Relaxed structures from a DFT study of an O vacancy near the interface of amorphous Al2O3 on amorphous InGa3Zn2O8

They can include metastable forms and reference structures, such as a clean host or a free molecule. Learned potentials proposed many of the starting structures, and made any amorphous part.

A reaction's end (Al52Ga30H2In10O157Zn20), relaxed in r2SCAN:
271
Lattice="11 0 0 0 11 0 0 0 25.3497" pbc="T T T"
Ga 8.33 3.881 0.209
O 7.827 9.356 0.205
O 0.252 9.881 0.273
In 2.492 3.896 0.437
Zn 7.519 0.312 0.716
Zn 3.567 0.635 0.692
O 5.564 7.185 0.695
Ga 9.551 9.082 0.902
Ga 5.514 5.245 0.993
Ga 3.426 7.346 1.039
O 8.899 5.456 1.106
O 5.757 3.194 1.221
O 3.655 5.463 1.161
In 10.937 6.177 1.205
O 1.487 7.706 1.192
O 8.976 2.801 1.573
O 2.964 2.266 1.669
Zn 10.92 2.841 1.683
O 3.279 10.044 1.732
O 0.322 0.957 1.759
Zn 1.415 9.695 1.893
O 8.936 10.537 2.105
O 6.226 0.347 2.191
O 0.742 4.467 2.291
O 9.819 7.779 2.288
Ga 5.993 2.093 2.633
Zn 8.228 6.398 2.697
O 5.96 5.537 2.84
O 3.903 7.788 2.85
Ga 10.228 0.353 3.156
Zn 8.708 3.639 3.242
O 7.211 7.97 3.168
Ga 2.794 1.989 3.452
Ga 5.576 7.29 3.512
Ga 3.81 9.802 3.477
In 7.23 9.997 3.466
O 0.347 9.822 3.574
O 4.612 2.527 3.889
O 7.256 2.472 3.921
Zn 4.738 4.564 3.927
O 0.925 6.739 3.903
Ga 10.668 8.073 3.912
Ga 1.22 4.823 4.036
O 2.842 0.315 4.112
O 9.964 1.869 4.245
O 8.722 5.238 4.213
Zn 2.766 7.131 4.447
O 5.38 9.694 4.421
O 1.691 2.926 4.539
O 3.05 5.187 4.619
O 8.66 10.693 4.844
O 2.926 8.921 5.129
Zn 1.56 10.357 5.122
Ga 8.259 1.517 5.183
O 5.088 7.194 5.331
Ga 5.46 2.419 5.593
O 5.886 4.25 5.63
O 9.957 8.012 5.572
Zn 10.765 2.841 5.804
O 0.451 4.696 5.766
O 6.623 1.091 6.084
In 7.824 4.992 6.085
Ga 4.599 8.906 6.098
O 8.743 2.899 6.44
In 2.409 3.885 6.466
Zn 10.751 6.369 6.479
Zn 4.81 5.762 6.578
In 9.042 9.557 6.61
O 0.439 10.381 6.62
O 4.029 2.481 6.76
O 7.005 9.108 7.076
O 4.518 10.502 7.117
O 1.051 2.458 7.39
O 9.133 5.872 7.352
O 1.214 7.188 7.46
Ga 6.337 10.814 7.536
O 3.378 5.209 7.682
Ga 0.808 8.891 7.726
Zn 1.576 0.568 7.804
O 6.373 5.859 7.759
O 8.623 0.211 7.991
O 4.205 8.111 7.968
In 8.141 2.291 8.389
Ga 4.461 2.044 8.485
O 10.073 9.051 8.518
Zn 2.78 6.783 8.645
O 6.189 1.387 8.662
In 6.237 7.842 8.734
O 1.988 9.78 8.776
Ga 3.88 9.87 8.892
O 3.228 0.894 9.129
Zn 8.988 5.261 9.118
Ga 0.533 2.715 9.191
O 9.849 3.366 9.288
Ga 5.828 4.885 9.268
O 0.228 0.86 9.443
O 7.445 4.012 9.519
O 5.762 9.882 9.451
O 4.654 3.481 9.636
Ga 9.644 10.896 9.593
O 7.871 7.379 9.944
Ga 9.593 7.977 9.943
O 1.76 3.838 10
O 5.116 6.401 10.054
O 10.191 6.298 10.319
O 8.397 1.159 10.429
Zn 1.898 0.241 10.544
Zn 6.529 0.381 10.454
O 2.088 6.997 10.557
Ga 3.358 3.55 10.934
O 9.812 9.543 11.009
O 3.275 9.712 11.019
In 0.823 5.381 11.194
In 8.972 3.01 11.29
Zn 7.867 6.484 11.719
Ga 4.563 6.567 11.813
Ga 2.263 8.364 11.807
O 5.634 0.825 12.048
O 10.815 3.562 11.986
O 3.638 5.008 12.04
H 10.597 0.761 12.244
O 8.168 4.661 12.21
H 9.855 0.726 12.365
O 3.424 2.462 12.398
O 6.173 7.07 12.485
Zn 4.166 10.706 12.509
Ga 1.84 1.425 12.59
Ga 9.929 9.128 12.841
O 0.685 8.315 12.949
O 3.567 7.684 12.974
O 8.571 7.909 13.039
O 0.683 5.532 13.288
Ga 6.35 1.722 13.446
O 2.503 10.863 13.499
O 8.239 1.882 13.564
Zn 4.178 3.926 13.601
O 6.141 3.541 13.679
Ga 6.829 8.284 13.695
Al 0.091 3.896 13.759
Al 7.844 4.165 13.854
O 6.485 10.045 13.932
O 1.015 2.356 13.961
Al 0.738 6.998 14.219
O 9.787 10.145 14.408
O 9.493 3.955 14.604
Ga 9.306 0.945 14.842
O 7.5 5.636 14.828
Al 3.782 7.468 14.806
O 4.241 5.655 14.929
O 5.558 1.358 15.162
O 2.128 6.763 15.22
O 5.798 7.603 15.176
Al 2.192 10.396 15.157
O 10.367 7.285 15.28
O 3.479 9.188 15.263
O 3.273 3.356 15.411
Al 6.398 10.823 15.482
Al 1.476 2.422 15.728
O 0.841 4.184 15.678
Al 5.861 5.791 15.656
Al 8.809 6.499 15.739
Al 2.558 5.057 15.75
Al 10.028 9.002 15.926
O 2.326 0.906 16.035
O 10.488 1.849 16.022
O 0.76 9.627 15.99
O 8.019 0.297 16.067
O 8.317 8.235 16.075
Al 4.787 2.699 16.151
Al 9.84 3.56 16.388
O 5.819 4.132 16.498
O 5.759 9.746 16.674
Al 6.667 8.185 16.807
O 9.059 5.176 16.929
Al 4.12 9.222 16.929
O 8.12 2.865 16.982
O 4.147 7.506 17.13
O 6.78 6.349 17.212
Al 7.355 4.433 17.374
O 2.604 5.215 17.521
Al 7.993 1.228 17.589
O 4.364 1.948 17.658
O 1.607 2.544 17.726
Al 1.203 9.6 17.746
O 2.937 10.178 17.67
Al 2.745 1.012 17.896
Al 2.889 6.86 18.146
O 10.271 9.113 18.067
O 10.41 3.472 18.187
O 1.475 7.924 18.203
O 6.57 0.604 18.391
Al 1.284 4.281 18.361
O 9.425 0.826 18.524
Al 10.996 1.782 18.483
O 6.974 8.5 18.534
O 0.955 0.191 18.552
O 0.234 5.705 18.594
Al 10.848 7.414 18.95
Al 9.566 5.038 18.955
Al 7.347 6.791 18.986
O 7.6 4.762 19.103
O 9.1 6.842 19.088
Al 5.176 1.538 19.222
Al 9.541 10.238 19.335
Al 6.441 10.008 19.459
O 4.75 9.321 19.585
O 3.441 0.929 19.665
O 3.496 6.733 19.781
O 6.032 2.871 20.145
O 1.972 4.205 20.075
O 6.017 6.401 20.102
O 0.549 1.884 20.21
O 8.055 10.138 20.241
Al 1.067 0.139 20.451
Al 6.202 4.66 20.544
Al 4.95 7.801 20.596
O 2.178 9.728 20.587
O 5.723 0.417 20.651
O 9.867 4.678 20.677
O 0.274 7.473 20.672
Al 3.857 10.459 20.67
O 10.537 10.282 20.755
Al 3.005 5.455 20.859
Al 1.371 2.989 21.246
O 4.437 4.559 21.405
Al 6.629 1.762 21.501
Al 0.116 5.805 21.549
Al 1.801 8.138 21.53
O 6.327 8.639 21.475
O 3.665 8.179 21.867
Al 7.688 9.584 21.888
O 8.311 2.325 21.961
O 7.252 4.853 22.036
O 1.867 6.225 21.955
Al 8.934 4.18 22.134
O 1.065 0.408 22.256
O 2.748 2.418 22.261
O 0.483 3.95 22.392
O 3.963 10.902 22.494
Al 10.7 10.168 22.579
Al 4.188 3.355 22.677
O 9.166 9.044 22.711
O 7.164 0.106 22.842
O 9.839 6.01 22.768
O 5.677 2.421 22.858
O 0.895 8.824 23.032
Al 2.534 0.794 23.05
Al 6.625 5.743 23.445
O 5.061 6.383 23.386
Al 8.517 1.376 23.473
Al 9.299 7.456 23.539
Al 4.255 7.891 23.481
Al 5.43 10.806 23.527
O 10.006 0.466 23.874
O 9.301 3.713 23.926
O 7.624 7.102 24.019
Al 0.069 3.935 24.067
O 5.451 9.126 24.092
O 4.074 3.469 24.433
O 2.946 8.012 24.65
O 2.127 0.516 24.705
Al 5.724 2.589 24.788
O 6.656 4.569 24.831
Al 1.119 8.381 24.781
O 5.146 0.847 24.921
O 7.547 1.909 24.872
O 0.941 5.148 24.981
O 10.322 7.693 24.97
Al 6.62 8.183 25.047
O 0.55 2.573 25.081
Al 0.418 0.732 25.237

A reaction's end (Al52Ga30H2In10O157Zn20), relaxed in r2SCAN:
271
Lattice="11 0 0 0 11 0 0 0 25.3497" pbc="T T T"
Ga 8.378 3.893 0.231
O 7.885 9.375 0.244
O 0.308 9.92 0.301
In 2.533 3.904 0.428
Zn 7.593 0.336 0.701
Zn 3.633 0.67 0.686
O 5.643 7.195 0.766
Ga 9.61 9.093 0.931
Ga 5.556 5.232 0.962
Ga 3.452 7.344 1.014
O 8.969 5.456 1.143
O 5.808 3.183 1.213
O 3.699 5.471 1.161
In 10.995 6.195 1.232
O 1.531 7.733 1.205
O 8.989 2.805 1.615
O 3.011 2.292 1.669
Zn 10.932 2.884 1.697
O 3.316 10.099 1.735
O 0.387 1.005 1.784
Zn 1.466 9.707 1.917
O 6.279 0.33 2.146
O 9.009 10.558 2.139
O 0.795 4.479 2.318
O 9.88 7.789 2.325
Ga 6.026 2.064 2.614
O 6.012 5.481 2.806
Zn 8.319 6.375 2.755
O 3.946 7.814 2.791
O 7.283 7.966 3.138
Ga 10.311 0.379 3.166
Zn 8.677 3.607 3.297
Ga 5.636 7.26 3.325
Ga 2.807 1.994 3.443
In 7.299 9.994 3.429
Ga 3.867 9.849 3.462
O 0.393 9.828 3.612
O 4.639 2.498 3.863
Zn 4.773 4.532 3.892
O 0.987 6.733 3.889
O 7.261 2.38 3.957
Ga 10.73 8.067 3.951
O 2.859 0.331 4.125
Ga 1.276 4.826 4.065
O 9.982 1.833 4.3
O 8.713 5.195 4.287
Zn 2.833 7.14 4.357
O 5.448 9.785 4.388
O 1.739 2.946 4.554
O 3.118 5.199 4.676
O 8.636 10.641 4.933
O 3.008 8.915 5.065
Zn 1.634 10.316 5.148
Ga 8.284 1.472 5.248
O 5.177 7.208 5.164
Ga 5.472 2.388 5.569
O 5.878 4.209 5.606
O 10.029 7.961 5.617
Zn 10.683 2.919 5.834
O 0.511 4.701 5.803
Ga 4.721 8.87 5.983
O 6.653 1.137 6.213
In 7.772 4.979 6.169
Zn 4.773 5.823 6.384
O 8.745 2.854 6.503
In 2.424 3.84 6.507
Zn 10.734 6.304 6.595
In 9.005 9.45 6.641
O 4.01 2.405 6.72
O 0.564 10.278 6.692
O 4.57 10.445 7.025
O 6.975 9.045 7.123
O 0.925 2.476 7.418
O 9.133 5.763 7.447
O 1.284 7.051 7.512
Ga 6.36 10.763 7.542
O 6.274 5.922 7.636
Zn 1.444 0.606 7.743
O 3.601 5.07 7.731
O 4.191 8.026 7.793
Ga 0.831 8.757 7.788
O 8.563 0.147 8.04
Ga 4.376 1.889 8.437
In 7.953 2.234 8.438
O 10.058 8.902 8.459
Zn 2.867 6.694 8.683
Ga 3.837 9.758 8.665
O 6.061 1.202 8.768
In 6.13 7.742 8.759
O 3.081 0.696 8.862
Ga 5.378 4.767 8.947
O 2.009 9.444 8.984
Ga 0.304 2.713 9.183
O 7.068 3.97 9.182
Zn 8.688 5.179 9.214
O 0.141 0.818 9.546
O 9.594 3.251 9.464
O 5.557 9.723 9.54
O 4.384 3.255 9.662
Ga 9.479 10.876 9.678
O 1.547 3.893 9.863
O 4.855 6.254 9.941
O 7.777 7.155 9.891
Ga 9.47 7.849 9.857
O 10.162 6.224 10.252
Zn 1.897 0.043 10.354
O 8.207 1.018 10.547
Zn 6.236 0.271 10.603
O 2.274 6.848 10.691
Ga 2.999 3.238 10.88
O 9.55 9.419 10.93
In 0.752 5.365 11.187
O 3.083 9.803 11.326
H 0.336 10.33 11.449
In 9.007 2.733 11.538
O 2.269 1.673 11.551
Zn 7.623 6.316 11.707
Ga 4.238 6.362 11.698
Ga 2.222 8.322 11.889
O 3.488 4.604 12.05
O 5.242 1.075 12.065
O 10.873 3.447 12.093
O 8.147 4.544 12.141
H 0.792 10.378 12.051
O 5.905 6.983 12.339
Zn 3.56 0.251 12.55
Ga 9.756 8.954 12.752
Ga 0.767 1.478 12.921
O 8.378 7.767 12.939
O 0.572 8.227 12.871
O 3.403 7.45 13.037
O 0.692 5.574 13.266
Ga 6.198 1.868 13.389
O 1.884 0.006 13.538
O 8.069 2.105 13.465
Ga 6.629 8.264 13.493
O 6.008 3.676 13.705
Zn 4.12 4.146 13.777
Al 7.836 4.113 13.832
O 6.577 10.063 13.751
Al 0.147 4.02 13.858
O 1.403 2.776 14.032
Al 0.742 7.018 14.208
O 9.736 10.013 14.247
Ga 9.597 0.991 14.516
O 9.528 3.995 14.605
O 7.505 5.624 14.79
Al 3.731 7.514 14.853
O 4.211 5.722 15.032
O 5.596 1.387 15.126
O 5.786 7.634 15.089
O 3.382 9.314 15.114
O 10.329 7.291 15.196
Al 2.022 10.482 15.189
O 2.077 6.824 15.292
Al 6.555 10.865 15.296
O 3.336 3.446 15.527
Al 5.892 5.815 15.637
Al 8.789 6.515 15.713
Al 9.972 9.019 15.739
Al 1.538 2.533 15.826
O 0.848 4.322 15.844
O 8.181 0.387 15.858
Al 2.549 5.148 15.867
O 10.642 1.941 15.994
O 2.355 0.971 16.055
O 8.336 8.264 16.073
O 0.637 9.699 16.058
Al 4.856 2.72 16.169
Al 9.899 3.604 16.403
O 5.876 4.158 16.503
O 5.796 9.833 16.493
Al 6.657 8.253 16.725
Al 4.125 9.385 16.742
O 9.075 5.222 16.922
O 8.192 2.893 16.952
O 4.122 7.663 17.008
O 6.781 6.42 17.163
Al 8.108 1.22 17.446
Al 7.412 4.44 17.364
O 2.666 5.322 17.612
O 2.949 10.204 17.647
O 4.423 1.954 17.657
O 1.675 2.619 17.779
Al 1.167 9.64 17.811
Al 2.784 1.044 17.924
O 10.438 3.523 18.219
Al 2.961 6.995 18.155
O 1.51 7.972 18.235
O 6.669 0.638 18.306
O 10.351 9.154 18.286
Al 1.309 4.368 18.388
O 9.475 0.848 18.504
Al 0.041 1.842 18.51
O 6.96 8.582 18.451
O 1.023 0.265 18.59
O 0.243 5.77 18.639
Al 7.366 6.879 18.926
Al 9.583 5.097 18.98
Al 10.864 7.485 19.002
O 7.627 4.81 19.082
O 9.105 6.894 19.103
Al 5.26 1.586 19.203
Al 6.501 10.105 19.376
Al 9.567 10.299 19.405
O 3.522 0.962 19.67
O 4.851 9.385 19.666
O 3.578 6.825 19.783
O 6.073 2.951 20.125
O 2.015 4.275 20.096
O 6.081 6.48 20.086
O 0.59 1.948 20.244
O 8.062 10.088 20.253
Al 1.093 0.203 20.494
Al 6.264 4.738 20.522
O 5.851 0.503 20.613
Al 5.023 7.861 20.649
O 2.202 9.777 20.604
O 9.896 4.73 20.702
O 0.294 7.529 20.725
Al 3.884 10.498 20.677
Al 3.061 5.532 20.842
O 10.536 10.414 20.835
Al 1.429 3.054 21.262
O 4.495 4.645 21.404
Al 6.681 1.86 21.475
Al 0.161 5.851 21.565
Al 1.836 8.184 21.557
O 6.354 8.59 21.662
O 3.701 8.223 21.897
Al 7.719 9.579 21.916
O 8.36 2.364 21.975
O 7.295 4.907 22.038
O 1.919 6.277 21.954
Al 8.976 4.229 22.157
O 1.135 0.457 22.294
O 2.815 2.476 22.263
O 0.535 4.002 22.412
O 4.039 10.95 22.484
Al 10.745 10.221 22.625
Al 4.249 3.43 22.672
O 9.214 9.075 22.743
O 5.738 2.491 22.847
O 9.896 6.045 22.803
O 7.221 0.108 22.874
Al 2.614 0.853 23.061
O 0.941 8.875 23.062
Al 8.551 1.378 23.465
Al 6.675 5.784 23.458
O 5.1 6.407 23.474
Al 4.314 7.931 23.497
Al 5.493 10.812 23.533
Al 9.346 7.491 23.565
O 10.055 0.503 23.903
O 9.344 3.766 23.948
Al 0.108 3.987 24.081
O 7.678 7.123 24.065
O 5.474 9.16 24.18
O 4.131 3.514 24.434
O 2.186 0.575 24.714
O 2.984 8.032 24.655
Al 5.78 2.614 24.77
O 6.712 4.586 24.835
Al 1.161 8.415 24.798
O 5.188 0.887 24.895
O 7.605 1.935 24.871
O 0.996 5.187 25
O 10.37 7.726 25.001
O 0.583 2.619 25.103
Al 6.669 8.202 25.09
Al 0.478 0.774 25.253

A reaction's end (Al52Ga30H2In10O157Zn20), relaxed in r2SCAN:
271
Lattice="11 0 0 0 11 0 0 0 25.3497" pbc="T T T"
Ga 8.352 3.873 0.212
O 7.855 9.36 0.234
O 0.29 9.894 0.291
In 2.515 3.888 0.428
Zn 7.535 0.315 0.691
Zn 3.606 0.638 0.675
O 5.595 7.182 0.723
Ga 9.586 9.086 0.914
Ga 5.539 5.232 0.973
Ga 3.452 7.331 1.028
O 8.943 5.44 1.118
O 5.784 3.184 1.208
O 3.681 5.451 1.169
In 10.972 6.18 1.215
O 1.517 7.709 1.207
O 8.979 2.789 1.591
O 2.992 2.261 1.661
Zn 10.922 2.854 1.674
O 3.309 10.057 1.73
O 0.368 0.977 1.768
Zn 1.451 9.681 1.904
O 8.982 10.544 2.119
O 6.257 0.328 2.176
O 0.767 4.46 2.29
O 9.852 7.783 2.308
Ga 6.014 2.073 2.608
Zn 8.28 6.378 2.704
O 6 5.497 2.817
O 3.94 7.782 2.828
Ga 10.285 0.357 3.15
O 7.258 7.952 3.141
Zn 8.69 3.626 3.252
Ga 2.807 1.972 3.439
Ga 5.622 7.257 3.436
In 7.286 9.978 3.433
Ga 3.862 9.807 3.458
O 0.381 9.816 3.594
O 7.257 2.428 3.934
O 4.629 2.515 3.855
Zn 4.749 4.552 3.895
O 0.943 6.725 3.882
Ga 10.694 8.064 3.936
Ga 1.238 4.81 4.032
O 2.884 0.305 4.123
O 8.735 5.214 4.236
O 9.976 1.836 4.268
Zn 2.786 7.114 4.376
O 5.436 9.682 4.391
O 1.713 2.916 4.532
O 3.072 5.181 4.614
O 8.655 10.647 4.891
O 2.985 8.881 5.093
Zn 1.621 10.306 5.121
Ga 8.283 1.48 5.195
O 5.191 7.147 5.272
Ga 5.488 2.408 5.544
O 5.895 4.233 5.605
O 10.022 7.992 5.618
Zn 10.725 2.869 5.801
O 0.468 4.691 5.759
Ga 4.676 8.827 6.018
O 6.642 1.094 6.103
In 7.82 4.963 6.104
O 8.729 2.871 6.458
In 2.417 3.859 6.453
Zn 4.822 5.755 6.533
Zn 10.748 6.32 6.546
In 9.064 9.516 6.648
O 4.037 2.438 6.7
O 0.544 10.315 6.659
O 4.58 10.432 7.022
O 7.04 9.072 7.161
O 0.991 2.466 7.369
O 9.129 5.802 7.394
O 1.239 7.105 7.512
Ga 6.373 10.785 7.475
Zn 1.545 0.589 7.723
O 3.442 5.136 7.679
O 6.351 5.797 7.775
Ga 0.829 8.813 7.772
O 4.242 8.024 7.859
O 8.682 0.201 7.985
Ga 4.438 1.945 8.41
In 8.076 2.238 8.409
O 10.094 9.018 8.549
O 6.144 1.262 8.678
Zn 2.829 6.711 8.656
Ga 3.886 9.8 8.699
In 6.196 7.769 8.779
O 3.161 0.764 8.905
O 2.047 9.551 8.886
Ga 0.422 2.724 9.145
Ga 5.694 4.771 9.22
Zn 8.872 5.25 9.188
O 9.73 3.304 9.334
O 0.26 0.835 9.454
O 7.324 3.936 9.541
O 4.542 3.331 9.628
O 5.598 9.766 9.556
Ga 9.617 10.879 9.651
O 1.642 3.902 9.868
O 7.873 7.269 9.916
O 4.979 6.268 10.016
Ga 9.579 7.943 9.979
O 10.284 6.287 10.216
Zn 1.87 0.09 10.374
O 8.308 1.045 10.446
Zn 6.376 0.314 10.538
O 2.307 6.901 10.699
Ga 3.15 3.329 10.832
O 9.774 9.504 11.044
In 0.823 5.36 11.191
In 8.84 2.942 11.348
O 2.998 9.818 11.285
O 2.573 1.759 11.562
Ga 4.272 6.462 11.724
Zn 7.662 6.483 11.736
H 0.152 0.54 11.852
Ga 2.182 8.35 11.943
O 5.332 1.059 11.985
O 10.81 3.381 11.967
O 3.477 4.705 12.032
O 8.293 4.785 12.203
O 5.929 7.106 12.364
Zn 3.734 0.159 12.499
Ga 1.105 1.399 12.739
Ga 9.826 9.068 12.899
O 8.417 7.902 12.993
O 0.577 8.218 12.952
O 3.406 7.497 13.065
O 7.918 2.346 13.19
Ga 6.139 1.985 13.314
O 0.624 5.487 13.286
O 2.085 0.001 13.552
H 10.01 1.363 13.597
Ga 6.659 8.326 13.563
O 5.925 3.799 13.666
Al 10.964 3.894 13.677
Al 7.813 4.146 13.787
Zn 4.067 4.235 13.77
O 6.561 10.118 13.777
O 1.152 2.644 14.072
Al 0.703 6.944 14.239
O 9.821 9.945 14.525
O 9.499 3.909 14.658
O 7.515 5.622 14.812
Al 3.727 7.509 14.894
Ga 9.648 0.813 14.966
O 5.57 1.447 15.07
O 4.209 5.734 15.075
O 5.808 7.636 15.128
O 3.458 9.301 15.154
Al 2.117 10.469 15.198
O 2.068 6.781 15.286
O 10.365 7.213 15.319
Al 6.497 10.92 15.306
O 3.28 3.439 15.473
Al 5.9 5.809 15.646
Al 8.785 6.489 15.755
Al 1.519 2.513 15.864
Al 2.523 5.128 15.904
O 8.095 0.423 15.957
O 0.849 4.26 16.025
Al 10.077 8.905 16.023
O 2.375 0.969 16.068
Al 4.819 2.737 16.148
O 8.357 8.215 16.137
O 0.785 9.637 16.078
O 10.665 1.855 16.26
Al 9.917 3.607 16.454
O 5.864 4.147 16.494
O 5.827 9.84 16.516
Al 6.685 8.246 16.748
Al 4.173 9.367 16.791
O 8.179 2.886 17.025
O 9.059 5.197 16.96
O 4.109 7.649 17.04
O 6.764 6.394 17.193
Al 7.386 4.433 17.386
Al 8.039 1.239 17.555
O 2.687 5.307 17.641
O 4.43 1.969 17.651
O 3.014 10.222 17.678
O 1.701 2.583 17.819
Al 1.277 9.63 17.809
Al 2.802 1.058 17.934
O 10.294 9.106 18.099
Al 2.964 6.971 18.188
O 10.432 3.508 18.267
Al 1.276 4.343 18.34
O 1.517 7.969 18.28
O 6.613 0.617 18.359
Al 0.022 1.798 18.437
O 9.442 0.802 18.522
O 6.943 8.56 18.482
O 1.003 0.213 18.576
O 0.224 5.763 18.594
Al 9.572 5.083 18.981
Al 7.348 6.853 18.953
Al 10.859 7.45 18.987
O 7.604 4.807 19.107
O 9.094 6.892 19.118
Al 5.237 1.576 19.22
Al 6.473 10.071 19.423
Al 9.551 10.233 19.353
O 3.518 0.963 19.676
O 4.818 9.361 19.666
O 3.56 6.807 19.817
O 6.069 2.923 20.136
O 1.961 4.271 20.086
O 6.058 6.461 20.113
O 0.558 1.901 20.213
O 8.062 10.078 20.251
Al 1.063 0.172 20.47
Al 6.242 4.715 20.534
O 5.815 0.472 20.647
O 2.197 9.768 20.596
O 9.88 4.728 20.7
O 0.289 7.503 20.708
Al 4.997 7.842 20.665
Al 3.875 10.491 20.684
Al 3.029 5.495 20.848
O 10.542 10.302 20.776
Al 1.381 3.026 21.226
O 4.464 4.599 21.395
Al 6.666 1.83 21.49
Al 1.828 8.165 21.549
Al 0.149 5.827 21.566
O 6.34 8.605 21.634
O 3.68 8.226 21.906
Al 7.709 9.576 21.915
O 8.345 2.345 21.974
O 7.279 4.88 22.044
O 1.902 6.258 21.965
O 2.767 2.448 22.244
Al 8.964 4.21 22.151
O 1.083 0.425 22.274
O 0.504 3.971 22.398
O 4.004 10.942 22.492
Al 10.723 10.178 22.597
Al 4.209 3.386 22.661
O 9.197 9.053 22.736
O 9.883 6.023 22.805
O 7.207 0.1 22.877
O 5.707 2.459 22.85
Al 2.562 0.828 23.043
O 0.923 8.846 23.053
O 5.081 6.397 23.424
Al 8.54 1.371 23.471
Al 6.65 5.766 23.451
Al 4.286 7.914 23.502
Al 5.467 10.806 23.527
Al 9.326 7.467 23.56
O 10.032 0.474 23.894
O 9.328 3.736 23.94
Al 0.093 3.959 24.07
O 7.654 7.109 24.053
O 5.453 9.149 24.162
O 4.096 3.482 24.423
O 2.16 0.54 24.701
O 2.966 8.012 24.663
Al 5.751 2.603 24.769
O 6.683 4.576 24.831
Al 1.146 8.391 24.792
O 5.184 0.863 24.912
O 7.58 1.926 24.87
O 0.977 5.162 24.988
O 10.35 7.707 24.993
O 0.57 2.59 25.086
Al 6.642 8.19 25.072
Al 0.453 0.745 25.238
